Relaxed point defects in Y3InO6 (R-3)

Each is one defect in a periodic cell, named by the atoms that it adds and removes. Nearby atoms may have rearranged, and its site needn't be the most stable one. Unless it was free, the lattice is the bulk crystal's, which may come from another functional.

Y in place of one O atom (In6O35Y19, atomic moments summing to 0.8 μB), loosely relaxed in r2SCAN:
60
Lattice="4.7601 -8.2447 0 -4.7601 -8.2447 0 0 0 -11.0646" pbc="T T T"
In -4.581 -7.936 -11.027
O -1.16 -12.509 -10.277
O 1.846 -11.161 -10.258
O -0.872 -9.255 -10.324
O 3 -7.925 -9.857
O 0.598 -1.506 -9.776
Y 0.772 -7.642 -9.654
Y -2.415 -5.143 -9.582
Y 1.381 -3.604 -9.627
In -0.053 -10.947 -9.189
Y 3.225 -10.031 -8.925
Y -1.029 -14.186 -8.783
O -1.121 -6.785 -8.789
O 1.524 -5.695 -8.775
O -0.722 -3.908 -8.773
Y -2.383 -8.654 -8.734
O -4.006 -7.192 -8.444
O 0.69 -12.662 -8.131
O -1.965 -10.833 -8.079
O 1.057 -9.366 -8.149
In -0.075 -5.462 -7.379
O 3.513 -9.817 -6.734
In 0.068 -16.316 -6.638
O -1.077 -14.432 -6.58
O -2.586 -8.563 -6.525
Y 0.812 -13.126 -5.954
Y 1.407 -9.091 -5.953
O 0.57 -7.001 -6.008
O -1.708 -5.226 -6.022
O 0.978 -4.172 -5.971
Y -2.341 -10.674 -5.849
O 1.603 -11.192 -5.065
Y -0.927 -3.271 -5.101
Y -1.461 -7.306 -5.034
Y 2.218 -5.799 -5.012
O -1.081 -12.31 -4.879
O -0.606 -9.426 -4.935
O -3.54 -6.503 -4.373
O 0.728 -1.877 -4.355
O 2.539 -7.983 -4.247
Y -0.057 -16.373 -3.68
In 0.024 -10.974 -3.605
O -1.155 -7.001 -2.874
O -0.917 -3.677 -2.906
O -0.797 -14.804 -2.161
O -1.669 -10.822 -2.239
Y 0.878 -2.384 -2.168
O 0.682 -12.42 -2.145
O 0.915 -9.681 -2.147
Y -3.107 -6.148 -2.114
In 0.231 -5.472 -2.148
O -3.226 -8.486 -1.996
Y 2.162 -7.914 -2.008
O 3.762 -9.403 -1.51
Y -1.021 -8.788 -1.422
Y -1.391 -12.808 -1.337
Y 2.38 -11.252 -1.319
O 0.576 -7.25 -0.701
O 1.192 -3.965 -0.677
O -1.825 -5.148 -0.648

One In vacancy (In5O36Y18, charge -1, atomic moments summing to 1.7 μB), loosely relaxed in r2SCAN:
59
Lattice="4.7601 -8.2447 0 -4.7601 -8.2447 0 0 0 -11.0646" pbc="T T T"
O -1.131 -12.555 -10.312
O 1.903 -11.204 -10.309
O -0.775 -9.245 -10.311
Y 1.485 -3.655 -9.655
O 3.017 -8.004 -9.561
Y 0.873 -7.708 -9.644
O -3.67 -6.881 -9.562
Y -2.318 -5.141 -9.648
O 0.651 -1.578 -9.554
In -0.008 -11.002 -9.221
Y -0.868 -14.395 -8.853
Y 3.296 -10.019 -8.848
Y -2.439 -8.55 -8.835
O -1.004 -6.776 -8.752
O 1.646 -5.71 -8.761
O -0.596 -3.922 -8.762
O 0.773 -12.758 -8.155
O -1.916 -10.788 -8.145
O 1.078 -9.484 -8.116
In 0.013 -5.483 -7.369
O -0.761 -14.731 -6.615
O 3.607 -9.786 -6.617
O -2.847 -8.465 -6.616
Y 0.877 -13.201 -5.989
Y -2.35 -10.646 -5.975
Y 1.462 -9.138 -5.981
O 0.633 -7.037 -5.999
O -1.648 -5.257 -6.004
O 1.024 -4.178 -5.979
In 0 0.001 -5.533
O -1.023 -12.31 -5.086
O 1.648 -11.23 -5.062
O -0.632 -9.45 -5.068
Y -1.461 -7.35 -5.087
Y 2.352 -5.842 -5.092
Y -0.877 -3.286 -5.076
O -3.606 -6.701 -4.451
O 0.762 -1.757 -4.451
O 2.847 -8.023 -4.45
In -0.013 -11.003 -3.698
O -1.075 -7.004 -2.952
O 1.921 -5.7 -2.919
O -0.77 -3.735 -2.914
O 0.594 -12.564 -2.305
O -1.648 -10.775 -2.305
O 1.002 -9.712 -2.313
Y 2.441 -7.942 -2.23
Y -3.291 -6.465 -2.222
Y 0.863 -2.092 -2.211
In 0.011 -5.485 -1.844
O -0.647 -14.908 -1.512
O 3.669 -9.607 -1.505
O -3.017 -8.48 -1.505
Y -1.484 -12.829 -1.41
Y 2.321 -11.344 -1.419
Y -0.872 -8.778 -1.421
O 0.776 -7.243 -0.756
O -1.902 -5.284 -0.758
O 1.132 -3.932 -0.754

One In vacancy (In5O36Y18, charge +1), loosely relaxed in r2SCAN:
59
Lattice="4.7601 -8.2447 0 -4.7601 -8.2447 0 0 0 -11.0646" pbc="T T T"
O -1.169 -12.528 -10.36
O 1.899 -11.226 -10.369
O -0.702 -9.256 -10.289
O 3.106 -8.005 -9.751
Y 0.887 -7.682 -9.685
O -3.72 -6.933 -9.679
Y -2.333 -5.196 -9.662
Y 1.473 -3.645 -9.686
O 0.635 -1.559 -9.727
In -0.002 -11.028 -9.253
Y 3.258 -10.138 -9.087
Y -0.894 -14.277 -8.8
Y -2.399 -8.571 -8.796
O -0.992 -6.803 -8.801
O 1.614 -5.709 -8.79
O -0.641 -3.885 -8.709
O 0.784 -12.746 -8.228
O -1.887 -10.821 -8.17
O 1.301 -9.498 -8.115
In 0.006 -5.492 -7.386
O -0.933 -14.521 -6.693
O -2.645 -8.527 -6.686
Y -2.34 -10.6 -6.057
O -1.661 -5.28 -6.09
Y 0.798 -13.28 -6.027
Y 1.263 -9.116 -5.978
O 0.982 -4.098 -5.951
O 0.636 -7.017 -5.945
O 4.096 -9.105 -5.275
O 1.665 -11.189 -5.183
Y 2.377 -5.768 -5.177
O -1.035 -12.248 -5.099
Y -1.609 -7.338 -5.118
O -0.656 -9.444 -5.039
Y -0.979 -3.472 -5.012
O 3.027 -8.437 -4.512
O -3.496 -6.446 -4.403
O 0.312 -1.573 -4.442
In -0.006 -11.026 -3.716
O 1.938 -5.86 -2.978
O -1.133 -7.104 -2.897
O -0.748 -3.8 -2.925
O -1.725 -10.784 -2.393
O 1.028 -9.708 -2.354
O 0.597 -12.53 -2.295
Y -3.295 -6.395 -2.307
Y 2.432 -7.965 -2.221
Y 0.84 -2.221 -2.195
In 0.009 -5.58 -1.862
O -0.632 -14.977 -1.397
Y -1.47 -12.891 -1.447
Y 2.322 -11.388 -1.443
Y -0.882 -8.842 -1.429
O -3.109 -8.526 -1.381
O 3.719 -9.615 -1.301
O 0.805 -7.31 -0.78
O -1.888 -5.288 -0.774
O 1.126 -3.992 -0.808
In -4.711 -8.202 -0.003

One In vacancy (In5O36Y18, charge +3, atomic moments summing to 1.7 μB), loosely relaxed in r2SCAN:
59
Lattice="4.7601 -8.2447 0 -4.7601 -8.2447 0 0 0 -11.0646" pbc="T T T"
O -1.171 -12.539 -10.35
O 1.876 -11.251 -10.386
O -0.721 -9.241 -10.294
O 3.103 -7.984 -9.754
Y 0.881 -7.672 -9.668
O -3.714 -6.931 -9.695
Y -2.323 -5.187 -9.671
Y 1.467 -3.654 -9.666
O 0.637 -1.565 -9.729
In -0.011 -11.013 -9.27
Y 3.245 -10.142 -9.124
Y -0.892 -14.28 -8.856
Y -2.402 -8.577 -8.832
O -1.005 -6.8 -8.756
O 1.638 -5.708 -8.713
O -0.655 -3.883 -8.661
O 0.765 -12.753 -8.242
O -1.893 -10.788 -8.159
O 1.304 -9.498 -8.14
In -0.004 -5.491 -7.358
O -0.849 -14.557 -6.635
O -2.714 -8.478 -6.641
Y 0.852 -13.144 -6.104
Y -2.377 -10.633 -6.064
Y 1.312 -9.127 -6.023
O -1.668 -5.296 -5.98
O 0.653 -7.03 -5.917
O 0.973 -4.122 -5.895
O 4.132 -9.111 -5.278
O -1.027 -12.258 -5.175
O 1.674 -11.176 -5.195
O -0.661 -9.472 -5.14
Y -1.486 -7.371 -5.1
Y 2.355 -5.775 -5.119
Y -0.962 -3.438 -4.969
O 3.097 -8.414 -4.544
O -3.543 -6.491 -4.474
O 0.346 -1.524 -4.438
In -0.021 -11.022 -3.743
O 1.937 -5.863 -2.974
O -1.183 -7.08 -2.92
O -0.742 -3.795 -2.901
O 0.596 -12.566 -2.376
O -1.732 -10.788 -2.432
O 1.014 -9.703 -2.403
Y 2.426 -7.97 -2.209
Y -3.292 -6.408 -2.212
Y 0.832 -2.233 -2.161
In 0.006 -5.577 -1.847
Y 2.299 -11.391 -1.466
O -0.621 -14.971 -1.393
Y -1.48 -12.884 -1.449
Y -0.885 -8.852 -1.432
O -3.108 -8.521 -1.362
O 3.692 -9.622 -1.281
O 0.783 -7.319 -0.787
O -1.91 -5.305 -0.784
O 1.129 -4.005 -0.787
In -4.728 -8.218 -0.001

One In vacancy (In5O36Y18, charge -2, atomic moments summing to 0.9 μB), loosely relaxed in r2SCAN:
59
Lattice="4.7601 -8.2447 0 -4.7601 -8.2447 0 0 0 -11.0646" pbc="T T T"
O -1.128 -12.547 -10.315
O 1.903 -11.193 -10.313
O -0.778 -9.244 -10.311
O 3.003 -8.001 -9.556
Y 0.868 -7.698 -9.643
Y -2.33 -5.141 -9.639
Y 1.474 -3.656 -9.645
O 0.658 -1.617 -9.566
O -3.663 -6.852 -9.55
In -0.005 -10.995 -9.216
Y -0.854 -14.396 -8.874
Y 3.332 -10.024 -8.869
Y -2.486 -8.547 -8.867
O -1.005 -6.792 -8.744
O 1.651 -5.712 -8.738
O -0.614 -3.943 -8.744
O 0.774 -12.719 -8.129
O -1.902 -10.794 -8.134
O 1.088 -9.47 -8.114
In 0.007 -5.489 -7.372
O -0.757 -14.732 -6.62
O 3.612 -9.779 -6.623
O -2.855 -8.468 -6.623
Y 0.875 -13.202 -5.992
Y -2.356 -10.643 -5.983
Y 1.473 -9.133 -5.984
O 0.631 -7.035 -5.984
O -1.648 -5.263 -5.992
O 1.022 -4.183 -5.972
In 0 0.001 -5.532
O -1.021 -12.304 -5.093
O 1.649 -11.224 -5.072
O -0.629 -9.452 -5.081
Y -1.472 -7.355 -5.085
Y 2.358 -5.844 -5.085
Y -0.874 -3.283 -5.077
O 2.854 -8.02 -4.444
O -3.61 -6.708 -4.444
O 0.759 -1.756 -4.445
In -0.007 -10.999 -3.693
O -1.087 -7.016 -2.954
O 1.903 -5.694 -2.932
O -0.772 -3.768 -2.938
O 0.616 -12.544 -2.322
O -1.651 -10.777 -2.328
O 1.006 -9.694 -2.323
Y 2.489 -7.941 -2.2
Y -3.332 -6.464 -2.198
Y 0.854 -2.089 -2.191
In 0.006 -5.491 -1.849
O -0.657 -14.87 -1.499
O 3.664 -9.634 -1.516
O -3.003 -8.485 -1.51
Y -1.472 -12.832 -1.421
Y 2.332 -11.345 -1.426
Y -0.869 -8.79 -1.423
O 0.778 -7.244 -0.758
O -1.903 -5.294 -0.755
O 1.129 -3.941 -0.753

One In vacancy (In5O36Y18, atomic moments summing to 0.9 μB), loosely relaxed in r2SCAN:
59
Lattice="4.7601 -8.2447 0 -4.7601 -8.2447 0 0 0 -11.0646" pbc="T T T"
O -1.127 -12.587 -10.347
O 1.92 -11.193 -10.34
O -0.75 -9.26 -10.291
Y 0.873 -7.694 -9.613
O -3.686 -6.882 -9.609
Y -2.323 -5.159 -9.633
Y 1.476 -3.659 -9.633
O 0.635 -1.598 -9.617
O 3.002 -8.01 -9.525
In -0.006 -11.021 -9.213
Y -2.472 -8.565 -8.866
Y -0.872 -14.406 -8.844
Y 3.315 -10.028 -8.827
O -0.607 -3.934 -8.773
O -1.032 -6.787 -8.733
O 1.645 -5.703 -8.725
O 0.787 -12.757 -8.158
O -1.915 -10.803 -8.156
O 1.091 -9.507 -8.121
In -0.013 -5.464 -7.365
O -0.741 -14.73 -6.616
O 3.613 -9.808 -6.588
O -2.856 -8.472 -6.635
Y 0.891 -13.206 -5.997
Y -2.357 -10.638 -5.991
Y 1.442 -9.157 -5.999
O 0.619 -7.045 -6.024
O -1.641 -5.236 -5.966
O 1.007 -4.159 -5.961
In -0.001 0 -5.54
Y 2.355 -5.822 -5.169
O -1.02 -12.308 -5.105
Y -1.46 -7.358 -5.122
O 1.645 -11.242 -5.018
O -0.636 -9.453 -5.036
Y -0.879 -3.257 -5.036
O 2.797 -8.005 -4.517
O -3.592 -6.724 -4.446
O 0.782 -1.736 -4.413
In -0.032 -11.042 -3.702
O -1.039 -6.975 -2.961
O 1.911 -5.667 -2.943
O -0.822 -3.534 -2.785
Y 2.173 -7.86 -2.424
O -1.64 -10.821 -2.281
O 1.048 -9.768 -2.3
O 0.537 -12.678 -2.241
Y -3.244 -6.547 -2.248
Y 0.921 -2.026 -2.195
In -0.025 -5.419 -1.825
O 3.965 -8.772 -1.562
O 4.161 -7.314 -1.581
O -2.897 -8.491 -1.469
Y -1.545 -12.831 -1.412
Y 2.198 -11.463 -1.407
Y -0.827 -8.815 -1.359
O 0.742 -7.201 -0.752
O -1.935 -5.302 -0.774
O 1.132 -3.903 -0.767

One In vacancy (In5O36Y18, charge +2, atomic moments summing to 2.6 μB), loosely relaxed in r2SCAN:
59
Lattice="4.7601 -8.2447 0 -4.7601 -8.2447 0 0 0 -11.0646" pbc="T T T"
O -1.134 -12.58 -10.334
O 1.937 -11.206 -10.327
O -0.753 -9.248 -10.275
Y -2.315 -5.152 -9.655
O 3.115 -8.028 -9.559
Y 0.834 -7.682 -9.647
O -3.769 -6.924 -9.607
Y 1.474 -3.658 -9.64
O 0.594 -1.543 -9.626
In 0.009 -11.009 -9.236
Y -0.877 -14.298 -8.767
Y 3.316 -10.12 -8.765
Y -2.448 -8.595 -8.817
O -1.048 -6.799 -8.772
O 1.652 -5.74 -8.758
O -0.598 -3.967 -8.795
O 0.799 -12.769 -8.17
O -1.914 -10.798 -8.176
O 1.164 -9.45 -8.177
In -0.011 -5.481 -7.359
O -0.738 -14.722 -6.603
O 3.619 -9.82 -6.582
O -2.843 -8.471 -6.633
Y 0.913 -13.21 -5.964
Y -2.356 -10.638 -5.983
Y 1.461 -9.149 -5.997
O 0.635 -7.051 -6.036
O -1.632 -5.244 -5.978
O 1.018 -4.164 -5.987
In -4.749 -8.25 -5.544
Y 2.359 -5.81 -5.161
O -1.017 -12.304 -5.11
Y -1.443 -7.366 -5.128
O 1.655 -11.241 -5.013
O -0.613 -9.452 -5.046
Y -0.873 -3.271 -5.03
O 2.81 -8.012 -4.494
O -3.584 -6.736 -4.44
O 0.784 -1.74 -4.414
In -0.026 -11.041 -3.714
O -0.998 -6.988 -2.947
O 1.907 -5.65 -2.929
O -0.829 -3.509 -2.762
Y 2.028 -7.834 -2.486
O -1.635 -10.811 -2.288
O 1.022 -9.766 -2.276
Y -3.176 -6.525 -2.286
O 0.528 -12.71 -2.246
Y 0.962 -2.069 -2.232
In -0.026 -5.39 -1.811
O 3.915 -8.71 -1.518
O -2.957 -8.484 -1.485
O 4.107 -7.355 -1.538
Y -1.546 -12.799 -1.411
Y 2.166 -11.483 -1.41
Y -0.876 -8.825 -1.347
O -1.932 -5.315 -0.768
O 1.135 -3.886 -0.755
O 0.732 -7.199 -0.739

In in place of one Y atom (In7O36Y17), loosely relaxed in r2SCAN:
60
Lattice="4.7601 -8.2447 0 -4.7601 -8.2447 0 0 0 -11.0646" pbc="T T T"
In -0.006 -16.457 -11.05
O -1.123 -12.597 -10.274
O 1.915 -11.207 -10.289
O -0.757 -9.234 -10.293
O 3.13 -7.968 -9.666
Y 0.899 -7.68 -9.657
Y -2.361 -5.151 -9.656
O 0.635 -1.537 -9.684
O -3.787 -6.902 -9.628
Y 1.479 -3.64 -9.645
In -0.006 -11 -9.219
In -0.877 -14.288 -8.766
Y 3.314 -10.091 -8.782
Y -2.419 -8.567 -8.783
O -1.015 -6.796 -8.782
O -0.616 -3.953 -8.769
O 1.701 -5.722 -8.72
O 1.154 -9.447 -8.151
O 0.722 -12.75 -8.148
O -1.911 -10.753 -8.144
In 0.006 -5.494 -7.379
O -0.775 -14.746 -6.658
O 3.616 -9.803 -6.611
O -2.846 -8.466 -6.613
Y 0.871 -13.196 -5.99
Y -2.346 -10.659 -5.969
Y 1.46 -9.134 -5.978
O 0.617 -7.044 -5.998
O -1.657 -5.265 -6.013
O 1.018 -4.181 -5.985
In 4.757 -8.247 -5.557
O -1.025 -12.313 -5.078
O 1.647 -11.231 -5.068
O -0.627 -9.452 -5.068
Y -1.464 -7.359 -5.097
Y 2.344 -5.835 -5.112
Y -0.883 -3.302 -5.081
O 2.852 -8.023 -4.471
O -3.627 -6.699 -4.469
O 0.763 -1.755 -4.451
In -0.003 -10.998 -3.686
O -1.146 -7.035 -2.924
O 1.906 -5.717 -2.93
O -0.763 -3.73 -2.908
O 0.626 -12.535 -2.3
O -1.651 -10.763 -2.3
O 1.025 -9.68 -2.304
Y 2.419 -7.912 -2.296
Y -3.299 -6.38 -2.292
Y 0.882 -2.186 -2.273
In 0.003 -5.495 -1.836
O -0.622 -14.95 -1.409
Y -1.46 -12.868 -1.396
Y 2.344 -11.322 -1.397
O 3.735 -9.55 -1.371
Y -0.877 -8.793 -1.395
O -3.104 -8.462 -1.356
O 0.773 -7.256 -0.766
O -1.912 -5.278 -0.759
O 1.155 -3.955 -0.754

In in place of one Y atom (In7O36Y17, charge +2), loosely relaxed in r2SCAN:
60
Lattice="4.7601 -8.2447 0 -4.7601 -8.2447 0 0 0 -11.0646" pbc="T T T"
O -1.11 -12.554 -10.307
O -0.83 -9.22 -10.277
O 1.849 -11.293 -10.218
O 3.053 -8.082 -9.781
Y 0.81 -7.737 -9.656
O -3.837 -6.904 -9.727
Y -2.349 -5.215 -9.674
O 0.594 -1.565 -9.666
Y 1.44 -3.648 -9.632
In -1.049 -14.387 -9.271
In -0.06 -10.961 -9.23
Y 3.292 -10.134 -8.757
Y -2.494 -8.57 -8.752
O 1.657 -5.784 -8.785
O -1.064 -6.83 -8.72
O -0.643 -3.983 -8.745
O -1.922 -10.756 -8.158
O 1.14 -9.493 -8.119
O 0.761 -12.736 -7.976
O -0.217 -13.79 -7.446
In 0.005 -5.514 -7.368
O 3.647 -9.735 -6.587
O -2.879 -8.493 -6.566
Y -2.288 -10.696 -5.99
Y 1.483 -9.111 -5.969
O 0.649 -7.032 -5.971
O 1.035 -4.177 -6.011
O -1.607 -5.263 -5.926
Y 0.993 -13.118 -5.71
In -4.673 -8.387 -5.389
O -0.599 -9.464 -5.085
Y -1.436 -7.381 -5.081
O -1.021 -12.356 -4.995
O 1.71 -11.156 -4.985
Y 2.243 -5.75 -4.967
Y -0.833 -3.309 -5.045
O 2.951 -7.877 -4.534
O -3.672 -6.732 -4.47
O 0.834 -1.852 -4.41
In -0.009 -10.947 -3.648
O -1.178 -7.05 -2.919
O 1.858 -5.717 -2.88
O -0.772 -3.769 -2.887
O 0.639 -12.561 -2.353
O -1.644 -10.773 -2.277
O 1.023 -9.67 -2.277
Y 2.403 -7.918 -2.256
Y -3.315 -6.408 -2.249
Y 0.887 -2.256 -2.238
In -0.034 -5.517 -1.793
Y -1.461 -12.853 -1.425
Y 2.322 -11.345 -1.385
O 3.717 -9.588 -1.424
Y -0.903 -8.797 -1.388
O -3.127 -8.503 -1.388
O -0.658 -14.953 -1.337
O 0.747 -7.274 -0.754
O -1.934 -5.304 -0.743
O 1.153 -3.986 -0.727
In 0.001 -0.087 -0.038

In in place of one Y atom (In7O36Y17, charge +4), loosely relaxed in r2SCAN:
60
Lattice="4.7601 -8.2447 0 -4.7601 -8.2447 0 0 0 -11.0646" pbc="T T T"
O -1.114 -12.379 -10.391
O -0.835 -9.132 -10.298
O 1.936 -11.195 -10.242
Y 0.735 -7.608 -9.668
O -3.926 -6.845 -9.714
Y -2.371 -5.125 -9.685
Y 1.451 -3.559 -9.731
O 0.514 -1.438 -9.698
In 0.004 -10.869 -9.269
In -0.866 -13.96 -9.019
O 1.749 -5.686 -8.891
O -1.066 -6.77 -8.767
O -0.591 -3.969 -8.776
Y 3.368 -10.175 -8.669
Y -2.498 -8.525 -8.75
O 1.263 -9.333 -8.263
O 0.634 -12.721 -8.163
O -1.931 -10.7 -8.212
O 3.472 -7.67 -8.046
In 0.045 -5.485 -7.404
O 3.902 -6.935 -6.895
O -2.857 -8.504 -6.585
O 3.638 -9.939 -6.516
Y 0.944 -13.175 -6.014
Y -2.319 -10.723 -6.019
Y 1.52 -9.134 -6.009
O 0.633 -7.056 -6.047
O -1.634 -5.3 -6.035
O 1.039 -4.233 -6.003
In 0.05 -0.172 -5.415
O -0.996 -12.417 -5.16
O -0.577 -9.505 -5.158
O 1.646 -11.27 -5.117
Y -1.442 -7.386 -5.129
Y 2.282 -5.838 -5.028
Y -0.856 -3.39 -5.037
O -3.689 -6.704 -4.561
O 2.879 -8.003 -4.495
O 0.828 -1.878 -4.445
In 0.009 -11.011 -3.739
O -1.148 -7.019 -2.961
O 1.874 -5.724 -2.922
O -0.807 -3.717 -2.86
O -1.644 -10.764 -2.379
Y -3.296 -6.357 -2.374
O 0.62 -12.519 -2.346
O 1.026 -9.686 -2.346
Y 2.405 -7.916 -2.306
Y 0.873 -2.218 -2.288
In -0.026 -5.494 -1.829
Y -1.48 -12.832 -1.461
O -3.091 -8.458 -1.482
O -0.635 -14.93 -1.367
Y 2.33 -11.299 -1.384
Y -0.873 -8.793 -1.446
O 3.714 -9.502 -1.302
O 0.8 -7.268 -0.763
O -1.955 -5.296 -0.768
O 1.144 -3.944 -0.791
In -4.636 -8.208 -0.105

In in place of one Y atom (In7O36Y17, charge +3, atomic moments summing to 0.9 μB), loosely relaxed in r2SCAN:
60
Lattice="4.7601 -8.2447 0 -4.7601 -8.2447 0 0 0 -11.0646" pbc="T T T"
O -1.104 -12.328 -10.433
O -0.837 -9.133 -10.307
O 1.938 -11.194 -10.239
Y 0.713 -7.61 -9.668
O -3.938 -6.847 -9.692
Y -2.37 -5.122 -9.692
Y 1.46 -3.566 -9.727
O 0.507 -1.441 -9.684
In 0.017 -10.84 -9.265
In -0.85 -13.902 -9.07
O 1.784 -5.71 -8.9
O -1.079 -6.77 -8.765
O -0.576 -3.986 -8.791
Y 3.365 -10.201 -8.659
Y -2.501 -8.544 -8.737
O 1.286 -9.309 -8.253
O -1.92 -10.705 -8.217
O 0.641 -12.706 -8.147
O 3.559 -7.683 -8.082
In 0.045 -5.488 -7.391
O 3.9 -6.971 -6.963
O -2.878 -8.509 -6.594
O 3.64 -9.934 -6.514
O 0.645 -7.062 -6.056
Y 0.952 -13.153 -5.987
Y -2.307 -10.717 -6.02
Y 1.503 -9.139 -5.992
O -1.634 -5.301 -6.043
O 1.038 -4.219 -6.012
In 0.053 -0.179 -5.392
O -1.012 -12.433 -5.176
O 1.654 -11.27 -5.096
O -0.589 -9.493 -5.147
Y -1.447 -7.394 -5.135
Y 2.262 -5.83 -5.016
Y -0.869 -3.393 -5.039
O -3.697 -6.704 -4.558
O 2.885 -7.989 -4.494
O 0.829 -1.885 -4.433
In 0.001 -11.012 -3.734
O -1.153 -7.016 -2.967
O 1.855 -5.717 -2.92
O -0.801 -3.72 -2.859
O 0.622 -12.541 -2.356
O -1.655 -10.757 -2.376
Y -3.296 -6.355 -2.362
O 1.03 -9.681 -2.344
Y 2.397 -7.916 -2.295
Y 0.88 -2.22 -2.276
In -0.034 -5.494 -1.822
Y -1.477 -12.829 -1.489
Y -0.877 -8.795 -1.464
O -3.093 -8.459 -1.463
Y 2.316 -11.314 -1.395
O -0.656 -14.926 -1.341
O 3.703 -9.517 -1.305
O 0.79 -7.268 -0.754
O -1.948 -5.3 -0.753
O 1.143 -3.946 -0.778
In -4.648 -8.215 -0.105

One interstitial In atom (In7O36Y18, charge -1), loosely relaxed in r2SCAN:
61
Lattice="4.7601 -8.2447 0 -4.7601 -8.2447 0 0 0 -11.0646" pbc="T T T"
O -1.107 -12.588 -10.336
O 1.921 -11.227 -10.334
O -0.777 -9.288 -10.335
O 3.068 -8.056 -9.925
O -3.702 -6.928 -9.909
O 0.662 -1.632 -9.914
Y 0.877 -7.742 -9.686
Y -2.333 -5.184 -9.684
Y 1.489 -3.685 -9.686
In 0.013 -11.033 -9.259
Y -0.868 -14.335 -8.877
Y 3.311 -10.144 -8.878
Y -2.407 -8.62 -8.884
O -1.036 -6.841 -8.86
O 1.664 -5.793 -8.853
O -0.591 -3.98 -8.855
O 0.791 -12.791 -8.206
O -1.9 -10.831 -8.207
O 1.148 -9.48 -8.207
In 0.012 -5.538 -7.472
In 0.011 -0.043 -6.994
O -2.474 -8.526 -6.654
O -0.916 -14.442 -6.648
O 3.429 -10.137 -6.647
O 0.618 -7.085 -6.119
O -1.634 -5.287 -6.122
O 1.049 -4.239 -6.109
Y 0.871 -13.162 -5.981
Y -2.26 -10.714 -5.98
Y 1.427 -9.225 -5.98
Y -1.392 -7.348 -5.116
Y 2.281 -5.847 -5.116
Y -0.857 -3.419 -5.11
O -1.028 -12.324 -4.985
O 1.651 -11.291 -4.976
O -0.586 -9.488 -4.979
O 2.469 -8.047 -4.384
O -3.392 -6.413 -4.386
O 0.953 -2.148 -4.387
In 0.005 -0.042 -4.301
In 0.014 -11.035 -3.629
O -1.075 -7.089 -2.904
O 1.898 -5.703 -2.904
O -0.785 -3.824 -2.902
O 0.654 -12.542 -2.216
O -1.617 -10.837 -2.221
O 0.998 -9.726 -2.209
Y 2.286 -7.916 -2.224
Y -3.184 -6.321 -2.226
Y 0.932 -2.373 -2.225
In 0.012 -5.538 -1.836
O -0.596 -15.007 -1.55
O 3.755 -9.575 -1.556
O -3.117 -8.521 -1.535
Y -1.42 -12.924 -1.421
Y 2.366 -11.333 -1.424
Y -0.905 -8.848 -1.419
O 0.707 -7.285 -0.754
O -1.849 -5.266 -0.753
O 1.18 -4.062 -0.754
In 0.013 -0.044 -0.134

One interstitial In atom (In7O36Y18, charge -3), loosely relaxed in r2SCAN:
61
Lattice="4.7601 -8.2447 0 -4.7601 -8.2447 0 0 0 -11.0646" pbc="T T T"
O -1.132 -12.506 -10.351
O 1.884 -11.218 -10.351
O -0.746 -9.249 -10.348
O 3.037 -8.021 -9.875
O -3.703 -6.865 -9.861
O 0.672 -1.605 -9.874
Y 0.872 -7.706 -9.721
Y -2.347 -5.142 -9.719
Y 1.483 -3.638 -9.719
In 0.002 -10.991 -9.267
Y -0.88 -14.305 -8.893
Y 3.31 -10.101 -8.89
Y -2.425 -8.571 -8.89
O -1.035 -6.786 -8.918
O 1.641 -5.749 -8.907
O -0.596 -3.951 -8.912
O 0.798 -12.737 -8.224
O -1.909 -10.807 -8.221
O 1.12 -9.432 -8.224
In 0.003 -5.495 -7.519
In -0.001 -0.001 -6.873
O -0.985 -14.298 -6.728
O 3.356 -10.199 -6.725
O -2.363 -8.481 -6.725
O 0.592 -7.04 -6.166
O -1.632 -5.232 -6.169
O 1.045 -4.214 -6.155
Y 0.852 -13.117 -6.006
Y -2.265 -10.664 -6.003
Y 1.417 -9.195 -6.004
Y -1.414 -7.294 -5.148
Y 2.27 -5.826 -5.149
Y -0.848 -3.371 -5.145
O -1.04 -12.275 -4.994
O 1.636 -11.255 -4.98
O -0.589 -9.449 -4.984
O 2.363 -8.008 -4.427
O -3.352 -6.29 -4.428
O 0.989 -2.19 -4.426
In -4.756 -8.243 -4.274
In 0.001 -10.994 -3.63
O -1.116 -7.058 -2.926
O 1.913 -5.682 -2.93
O -0.793 -3.751 -2.926
Y 2.427 -7.918 -2.261
Y -3.305 -6.386 -2.263
Y 0.885 -2.185 -2.259
O 0.601 -12.537 -2.235
O -1.637 -10.741 -2.24
O 1.037 -9.702 -2.23
In 0.002 -5.498 -1.883
Y -1.479 -12.853 -1.429
Y 2.352 -11.346 -1.429
Y -0.869 -8.783 -1.427
O -0.668 -14.886 -1.282
O 3.708 -9.623 -1.294
O -3.035 -8.467 -1.281
O 0.748 -7.239 -0.799
O -1.879 -5.27 -0.796
O 1.137 -3.984 -0.797
In -4.757 -8.244 -0.043
